Relaxed structures: I-42m Cu2ZnSiTe4(110) on Pm-3m BaSnO3(110)

1 cell of Cu2ZnSiTe4(110) on 2 of BaSnO3(110), with [1-11] along [1-11]; the film is strained by −1.6% and −2.0% in the plane and +1.4% along its normal. The learned potential PET-MAD placed the film on the substrate, for up to three pairs of terminations. DFT then relaxed up to 6 Å on each side of the interface, with the rest of the substrate held and the rest of the film rigid, and the same atoms of each slab alone.

The interface (14 Ba, 12 Cu, 42 O, 6 Si, 14 Sn, 24 Te and 6 Zn atoms), relaxed in r2SCAN+rVV10:
118
Lattice="4.1233 5.8312 0 -4.1233 5.8312 0 0 0 60.48" pbc="T T F"
O -2.061 4.471 6.826
O 2.063 4.471 6.826
Ba 0.001 5.684 7.834
Ba 0.001 11.515 7.834
O 0.001 2.621 7.978
O 0.001 8.452 7.978
Sn -2.06 2.974 8.075
Sn 2.063 2.974 8.075
O -2.061 7.136 9.274
O 2.062 7.136 9.274
O -2.065 4.23 9.646
O 2.058 4.23 9.646
O -0.001 0.017 10.905
Sn -2.062 5.826 10.909
O -0.001 5.848 10.905
Sn 2.061 5.826 10.909
Ba -0.003 2.889 10.956
Ba -0.002 8.72 10.956
O -2.062 4.373 12.378
O 2.062 4.373 12.378
O -2.062 7.289 12.378
O 2.062 7.289 12.378
Ba 0 0 13.836
Sn -2.062 2.916 13.836
O 0 2.916 13.836
Sn 2.062 2.916 13.836
Ba 0 5.831 13.836
O 0 8.747 13.836
O -2.062 4.373 15.294
O 2.062 4.373 15.294
O -2.062 7.289 15.294
O 2.062 7.289 15.294
O 0 0 16.752
Ba 0 2.916 16.752
Sn -2.062 5.831 16.752
O 0 5.831 16.752
Sn 2.062 5.831 16.752
Ba 0 8.747 16.752
O -2.062 4.373 18.209
O 2.062 4.373 18.209
O -2.062 7.289 18.209
O 2.062 7.289 18.209
Ba 0 0 19.667
Sn -2.062 2.916 19.667
O 0 2.916 19.667
Sn 2.062 2.916 19.667
Ba 0 5.831 19.667
O 0 8.747 19.667
O -2.062 4.373 21.125
O 2.062 4.373 21.125
O -2.062 7.289 21.125
O 2.062 7.289 21.125
O -0.001 0.015 22.589
Ba -0.018 2.896 22.564
Sn -2.062 5.814 22.586
O 0.001 5.847 22.589
Sn 2.062 5.842 22.591
Ba 0.017 8.727 22.564
O -2.061 4.246 23.892
O 2.061 4.299 23.903
O -2.062 7.141 24.181
O 2.062 7.193 24.193
O 0.036 2.725 25.433
Sn 2.061 2.955 25.376
O -0.037 8.557 25.432
Sn -2.062 2.973 25.519
Ba -0.022 5.729 25.583
Ba 0.021 11.56 25.585
O 2.062 4.397 26.709
O -2.062 4.57 26.66
Te 2.059 7.255 28.183
Cu 2.052 4.609 28.571
Te -0.197 4.769 29.851
Te 0.182 10.599 29.852
Si -2.069 3.037 30.057
Zn 2.054 3.703 30.814
Cu 0.049 5.894 32.115
Cu 4.068 5.898 32.115
Te 2.056 7.436 32.161
Te -2.065 7.417 32.294
Zn -2.07 3.092 34.329
Si 2.059 3.092 34.331
Te 0.057 4.63 34.331
Te -0.064 10.47 34.332
Te -2.086 7.439 36.395
Cu -0.026 0.161 36.468
Cu -0.025 5.989 36.464
Te 2.036 7.441 36.535
Si -2.064 3.091 38.6
Zn 2.053 3.092 38.598
Te -0.064 4.638 38.601
Te 0.057 10.461 38.6
Cu -0.025 0.158 40.733
Cu -0.026 5.992 40.738
Te 2.037 7.439 40.664
Te -2.088 7.44 40.804
Zn -2.07 3.092 42.867
Si 2.059 3.092 42.869
Te 0.057 4.63 42.869
Te -0.064 10.47 42.87
Te -2.086 7.439 44.933
Cu -0.026 0.161 45.007
Cu -0.025 5.989 45.002
Te 2.036 7.441 45.073
Si -2.064 3.091 47.138
Zn 2.053 3.092 47.136
Te -0.064 4.638 47.139
Te 0.057 10.461 47.138
Te 2.036 7.383 49.145
Cu 0.059 0.22 49.227
Cu -0.07 5.827 49.427
Te -2.011 7.492 49.356
Zn -1.873 3.531 50.792
Te -0.059 10.435 51.307
Si 2.021 3.043 51.528
Te 0.157 4.755 51.731
Cu -3.397 6.221 52.927
Te -1.709 7.745 53.675

The strained slab of I-42m Cu2ZnSiTe4(110) alone (12 Cu, 6 Si, 24 Te and 6 Zn atoms), relaxed in r2SCAN+rVV10:
48
Lattice="4.1233 5.8312 0 -4.1233 5.8312 0 0 0 40.32" pbc="T T F"
Te 2.046 7.464 7.271
Cu 2.059 5.191 8.252
Te -0.232 4.69 9.283
Te 0.222 10.526 9.288
Si 2.054 8.683 9.386
Zn 2.056 3.598 10.123
Cu 0.034 5.856 11.523
Cu 4.089 5.865 11.526
Te 2.058 7.366 11.56
Te -2.061 7.375 11.688
Zn -2.068 3.04 13.727
Si 2.061 3.039 13.729
Te 0.059 4.578 13.729
Te -0.061 10.417 13.73
Te -2.084 7.386 15.793
Cu -0.024 0.109 15.867
Cu -0.022 5.937 15.862
Te 2.038 7.388 15.933
Si -2.062 3.039 17.998
Zn 2.055 3.04 17.996
Te -0.061 4.586 17.999
Te 0.059 10.409 17.998
Cu -0.022 0.105 20.132
Cu -0.024 5.94 20.136
Te 2.039 7.386 20.062
Te -2.085 7.388 20.202
Zn -2.068 3.04 22.265
Si 2.061 3.039 22.267
Te 0.059 4.578 22.268
Te -0.061 10.417 22.268
Te -2.084 7.386 24.331
Cu -0.024 0.109 24.405
Cu -0.022 5.937 24.401
Te 2.038 7.388 24.471
Si -2.062 3.039 26.536
Zn 2.055 3.04 26.534
Te -0.061 4.586 26.538
Te 0.059 10.409 26.537
Te 2.038 7.33 28.544
Cu 0.062 0.168 28.625
Cu -0.068 5.774 28.826
Te -2.009 7.439 28.755
Zn -1.871 3.479 30.19
Te -0.056 10.383 30.705
Si 2.023 2.99 30.926
Te 0.159 4.702 31.129
Cu -3.395 6.168 32.325
Te -1.707 7.693 33.073
